Relaxed surfaces of Ca2HfO4 (Pbca)

Miller indices refer to the conventional cell with roughly a = 5.5 Å, b = 5.8 Å, c = 11.9 Å. A slab's termination, or an adsorbate's site, needn't be the most stable one. Unless it was free, the lattice is the bulk crystal's, which may come from another functional.

A (100) slab (16 Ca, 8 Hf and 32 O atoms), relaxed in r2SCAN:
56
Lattice="5.7656 0 0 0 11.8419 0 0 0 25.7017" pbc="T T F"
O 4.862 0.078 7.721
O 3.787 5.999 7.721
O 0.383 4.045 8.015
O 2.5 9.966 8.015
Ca 2.61 4.161 8.313
Ca 0.272 10.082 8.313
Ca 0.258 1.824 8.622
Ca 2.625 7.745 8.622
Hf 5.498 5.828 8.653
Hf 3.15 11.749 8.653
O 2.66 1.907 8.819
O 0.223 7.828 8.819
O 1.686 5.693 9.772
O 1.197 11.614 9.772
O 4.657 5.511 10.418
O 3.991 11.432 10.418
O 5.463 2.022 10.835
O 3.185 7.943 10.835
Ca 3.143 1.835 11.245
Ca 5.505 7.756 11.245
Hf 0.049 0.052 11.425
Hf 2.834 5.973 11.425
Ca 0.289 4.076 11.564
Ca 2.593 9.997 11.564
O 2.619 3.942 11.918
O 0.264 9.862 11.918
O 1.734 0.461 12.563
O 1.148 6.382 12.563
O 4.617 0.461 13.139
O 4.031 6.382 13.139
O 5.502 3.942 13.784
O 3.147 9.862 13.784
Ca 3.172 4.076 14.138
Ca 5.476 9.997 14.138
Hf 2.932 0.052 14.276
Hf 5.717 5.973 14.276
Ca 0.261 1.835 14.457
Ca 2.622 7.756 14.457
O 2.58 2.022 14.867
O 0.302 7.943 14.867
O 1.775 5.511 15.283
O 1.108 11.432 15.283
O 4.569 5.693 15.93
O 4.08 11.614 15.93
O 5.542 1.907 16.883
O 3.106 7.828 16.883
Hf 2.615 5.828 17.049
Hf 0.268 11.749 17.049
Ca 3.14 1.824 17.08
Ca 5.508 7.745 17.08
Ca 5.493 4.161 17.389
Ca 3.155 10.082 17.389
O 3.265 4.045 17.687
O 5.383 9.966 17.687
O 1.979 0.078 17.98
O 0.904 5.999 17.98

A (010) slab (16 Ca, 8 Hf and 32 O atoms), relaxed in r2SCAN:
56
Lattice="5.6392 0 0 0 11.8419 0 0 0 25.9615" pbc="T T F"
O 3.791 6.092 7.744
O 0.972 11.671 7.744
O 0.543 7.872 8.452
O 3.362 9.891 8.452
Ca 0.177 1.781 8.57
Ca 2.996 4.14 8.57
Hf 5.465 6.054 8.731
Hf 2.645 11.709 8.731
O 2.471 1.974 8.842
O 5.291 3.947 8.842
Ca 2.706 7.782 8.828
Ca 5.526 9.981 8.828
O 4.522 0.366 9.804
O 1.702 5.555 9.804
O 4.567 6.324 10.47
O 1.747 11.438 10.47
Ca 2.796 1.8 11.214
Ca 5.616 4.121 11.214
O 2.285 7.925 11.332
O 5.105 9.838 11.332
Hf 2.774 5.953 11.522
Hf 5.594 11.81 11.522
O 0.539 1.984 11.676
O 3.358 3.937 11.676
Ca 0.073 7.771 11.909
Ca 2.892 9.992 11.909
O 3.943 0.386 12.696
O 1.123 5.535 12.696
O 3.943 6.307 13.266
O 1.123 11.456 13.266
Ca 0.073 1.85 14.053
Ca 2.892 4.071 14.053
O 0.539 7.905 14.285
O 3.358 9.858 14.285
Hf 2.774 0.032 14.44
Hf 5.594 5.889 14.44
O 2.285 2.004 14.63
O 5.105 3.917 14.63
Ca 2.796 7.721 14.748
Ca 5.616 10.042 14.748
O 4.567 0.404 15.491
O 1.747 5.517 15.491
O 4.522 6.287 16.157
O 1.702 11.476 16.157
Ca 2.706 1.861 17.133
Ca 5.526 4.06 17.133
O 2.471 7.895 17.119
O 5.291 9.868 17.119
Hf 5.465 0.133 17.231
Hf 2.645 5.788 17.231
Ca 0.177 7.701 17.391
Ca 2.996 10.061 17.391
O 0.543 1.951 17.509
O 3.362 3.97 17.509
O 3.791 0.171 18.218
O 0.972 5.75 18.218

A (110) slab (24 Ca, 12 Hf and 48 O atoms), relaxed in r2SCAN with the first 28 atoms held:
84
Lattice="8.0649 0 0 0 11.8419 0 0 0 26.2028" pbc="T T F"
O 4.506 1.988 11.541
O 6.315 11.443 11.674
Ca 4.116 7.754 11.828
Ca 8.064 7.754 11.915
O 0.815 9.853 11.876
Hf 0.268 0 12.094
Hf 4.301 0 12.094
O 6.736 5.523 12.086
O 1.865 6.319 12.101
O 7.786 1.988 12.311
Ca 0.537 4.088 12.272
Ca 4.485 4.088 12.359
O 2.287 0.398 12.513
O 4.096 9.853 12.646
O 2.534 3.933 13.557
O 4.343 6.319 13.69
Ca 2.144 10.009 13.844
O 6.909 7.909 13.892
Ca 6.092 10.009 13.931
O 4.765 0.398 14.102
Hf 2.329 5.921 14.109
Hf 6.361 5.921 14.109
O 7.958 11.443 14.116
Ca 6.631 1.833 14.288
O 5.814 3.933 14.326
Ca 2.514 1.833 14.374
O 0.315 5.523 14.529
O 2.124 7.909 14.661
O 0.478 2.001 7.745
O 2.257 11.437 7.748
Ca 4.035 7.675 8.03
O 4.737 9.769 7.958
O 2.626 5.59 8.061
O 5.841 6.344 8.064
Ca 7.599 7.792 8.078
Hf 0.306 0.121 8.156
Hf 4.203 11.744 8.156
Ca 4.447 4.152 8.256
O 6.313 0.174 8.44
Ca 0.476 4.043 8.351
O 4.099 1.945 8.467
O 0.068 9.808 8.574
O 6.503 3.942 9.421
O 0.221 6.312 9.621
Ca 6.174 10.066 9.796
O 2.81 7.902 9.894
Ca 1.984 9.981 9.869
Hf 2.238 5.922 10.031
O 0.696 0.35 10.082
Ca 6.3 1.819 10.131
Hf 6.265 5.861 10.068
O 3.861 11.432 10.087
Ca 2.556 1.842 10.175
O 1.712 3.924 10.286
O 4.268 5.481 10.467
O 6.115 7.902 10.502
O 0.515 1.981 15.701
O 2.362 11.401 15.736
O 4.918 9.845 15.917
Ca 4.074 7.763 16.028
O 2.768 5.511 16.116
O 5.933 6.271 16.12
Ca 0.329 7.74 16.072
Hf 0.365 11.782 16.135
Hf 4.392 0.001 16.172
O 3.819 1.981 16.309
Ca 4.646 4.06 16.334
Ca 0.455 4.145 16.406
O 6.408 0.391 16.582
O 0.127 9.863 16.782
O 6.562 3.887 17.629
O 2.531 7.866 17.736
O 0.316 6.095 17.763
Ca 6.153 9.964 17.852
Ca 2.182 10.073 17.946
Hf 2.426 5.823 18.046
Hf 6.324 6.042 18.047
O 0.789 0.423 18.139
Ca 7.096 1.871 18.125
O 4.004 11.511 18.141
Ca 2.594 1.754 18.173
O 1.893 3.848 18.245
O 4.373 5.516 18.455
O 6.151 7.922 18.457
